Relaxed structures: amorphous Al36Si29Ge25Li10 oxide

A learned potential made each cell by melting and quenching, and DFT then relaxed it at 0 K.

A cell of the glass, with its volume free (Al13Ge10Li3O63Si11), relaxed in r2SCAN+rVV10:
100
Lattice="11.243 0 0 0 11.243 0 0 0 11.243" pbc="T T T"
O 9.621 3.584 0.118
Ge 7.097 6.662 0.149
Al 9.991 7.987 0.223
O 6.669 3.346 0.26
Al 9.982 11.214 0.28
O 5.722 7.639 0.375
O 2.338 8.533 0.535
O 7.021 10.301 0.536
O 2.273 11.208 0.528
Si 3.179 9.922 0.644
O 4.155 2.176 0.656
O 1.567 2.846 0.664
Al 5.62 9.329 0.661
Ge 3.124 3.577 0.988
Li 0.016 4.003 1.015
O 8.369 7.732 1.14
O 7.584 5.379 1.37
O 10.905 8.328 1.683
O 4.33 9.814 1.808
O 10.33 10.944 1.894
O 3.327 4.573 2.331
Li 1.521 7.877 2.36
Ge 8.296 6.503 2.548
Si 10.582 9.582 2.701
O 0.591 4.544 3.003
O 9.531 5.855 3.537
O 6.975 7.039 3.481
O 0.78 9.718 3.476
O 9.271 9.285 3.573
Al 2.241 4.888 3.659
Li 4.647 10.014 3.727
O 2.376 6.682 3.89
O 9.615 2.978 4.128
Ge 10.507 4.492 4.113
O 6.512 9.511 4.314
O 8.12 0.737 4.391
Al 8.12 10.246 4.469
O 4.821 7.463 4.696
Si 6.366 7.912 4.704
O 3.043 9.216 4.683
O 2.472 0.665 4.77
Ge 1.698 10.361 4.844
O 2.546 3.735 4.879
Si 3.22 7.581 4.953
Si 9.185 1.725 5.083
O 10.495 0.763 5.424
Al 2.482 2.227 5.631
O 11.019 4.807 5.77
O 7.098 7.652 6.096
O 8.902 9.807 6.101
O 9.963 7.17 6.245
O 0.752 9.932 6.276
O 2.879 7.197 6.458
Ge 10.436 10.668 6.546
O 8.737 2.202 6.574
Al 8.616 8.112 6.744
Si 10.191 5.718 6.844
O 1.302 1.952 6.892
O 3.884 2.39 6.879
O 6.443 3.545 6.977
O 8.74 5.025 7.108
Ge 8.099 3.482 7.559
Ge 4.863 3.738 7.597
O 4.426 5.337 7.943
Al 3.807 6.97 7.878
O 4.209 11.086 8.237
Si 1.114 2.631 8.309
O 10.923 5.787 8.309
O 10.177 10.731 8.286
Al 3.663 1.432 8.403
O 2 4.027 8.365
O 4.662 8.406 8.368
O 8.876 8.317 8.464
O 10.881 2.785 8.829
Si 3.927 9.695 8.967
O 4.693 2.755 9.143
O 2.335 9.468 9.137
Si 9.103 9.761 9.07
O 7.666 10.508 9.192
O 2.115 1.645 9.326
O 8.27 3.112 9.261
O 2.627 6.754 9.277
Ge 2.335 5.059 9.721
Si 10.926 6.171 9.86
O 7.251 5.624 10.043
Al 9.793 2.341 10.143
O 0.174 7.741 10.142
Al 1.851 8.155 10.121
O 5.964 0.894 10.245
Si 7.286 0.066 10.554
O 0.811 5.239 10.613
O 9.684 9.637 10.649
O 4.361 9.842 10.627
O 11.062 1.095 10.784
Ge 5.459 2.464 10.776
O 3.57 4.607 10.832
O 9.659 6.318 10.82
O 8.63 0.947 10.892
Al 8.056 4.234 10.91
Al 1.526 1.324 11.032

A cell of the glass, with its volume free (Al13Ge10Li3O63Si11), relaxed in r2SCAN+rVV10:
100
Lattice="10.8819 0 0 0 10.8819 0 0 0 10.8819" pbc="T T T"
O 5.226 1.785 0.046
O 0.752 3.28 0.139
Ge 8.585 4.195 0.348
O 4.687 5.477 0.63
Ge 3.892 6.993 0.621
Al 3.874 0.7 0.838
O 3.511 9.804 0.849
O 7.57 0.386 0.928
O 8.158 7.122 1.192
O 5.353 7.886 1.215
O 0.68 0.855 1.318
O 7.215 4.588 1.305
Al 6.315 6.146 1.268
O 10.192 9.335 1.545
Si 0.434 3.901 1.665
O 9.713 4.014 1.739
O 1.206 5.307 1.733
O 2.835 7.294 1.997
Ge 8.908 8.37 2.145
Al 4.556 9.175 2.15
O 3.096 1.51 2.203
O 5.237 10.826 2.262
Al 6.965 0.124 2.566
Si 1.505 1.418 2.562
O 0.982 2.947 2.828
Si 2.199 6.044 2.803
Li 8.237 4.695 3.05
O 7.691 9.36 2.953
O 6.167 5.989 3.086
O 3.322 5.003 3.332
Li 4.53 1.514 3.506
O 9.481 7.648 3.648
O 7.089 1.451 3.677
O 4.316 8.624 3.797
O 1.223 0.579 3.917
O 1.228 6.702 3.916
Ge 4.976 5.093 3.966
O 5.564 3.409 4.272
O 9.937 5.279 4.389
Si 10.599 6.758 4.45
Si 6.902 2.571 4.805
O 8.265 3.485 4.822
Al 7.882 9.016 4.788
O 3.805 0.212 5.016
O 6.476 10.043 4.955
Ge 4.828 9.654 5.071
O 9.328 9.923 5.123
Ge 2.059 0.077 5.338
O 4.745 5.846 5.493
Si 9.555 4.207 5.591
O 1.726 9.269 5.606
O 7.4 7.535 5.772
O 10.668 7.378 5.947
O 10.872 3.42 6.008
O 6.612 2.052 6.33
Al 5.699 6.967 6.296
O 4.791 8.509 6.613
O 1.788 1.103 6.705
Si 0.872 8.387 6.703
Ge 9.633 10.488 6.721
O 8.98 5.057 6.814
O 9.854 1.245 7.051
Al 0.425 2.167 7.116
Al 8.19 6.513 7.064
O 5.354 10.805 7.193
O 8.057 10.074 7.421
O 10.817 9.445 7.523
Si 5.923 1.385 7.634
O 6.529 6.112 7.613
O 1.884 7.551 7.575
Si 4.904 9.49 7.997
O 4.586 2.11 8.18
Li 2.983 0.946 8.329
O 8.578 7.468 8.482
O 4.287 6.139 8.627
O 3.527 9.77 8.715
O 1.01 2.584 8.766
Al 2.601 6.6 8.798
Ge 7.833 9.085 8.769
O 6.903 1.049 8.913
Si 5.776 5.678 9.043
O 6.09 8.927 8.96
O 1.478 5.315 9.168
O 5.948 4.12 9.339
Al 4.671 3.02 9.683
Si 1.631 3.829 9.663
O 10.282 0.537 9.976
O 3.113 3.503 10.11
O 9.283 5.404 10.202
O 6.672 6.489 10.18
O 2.966 7.672 10.196
O 0.888 9.109 10.215
Al 2.568 9.565 10.229
O 2.526 0.686 10.305
Al 8.423 6.912 10.262
O 8.726 9.009 10.3
O 8.318 2.682 10.434
Al 0.855 1.399 10.51
Ge 7.048 1.501 10.613
Ge 10.34 9.879 10.75
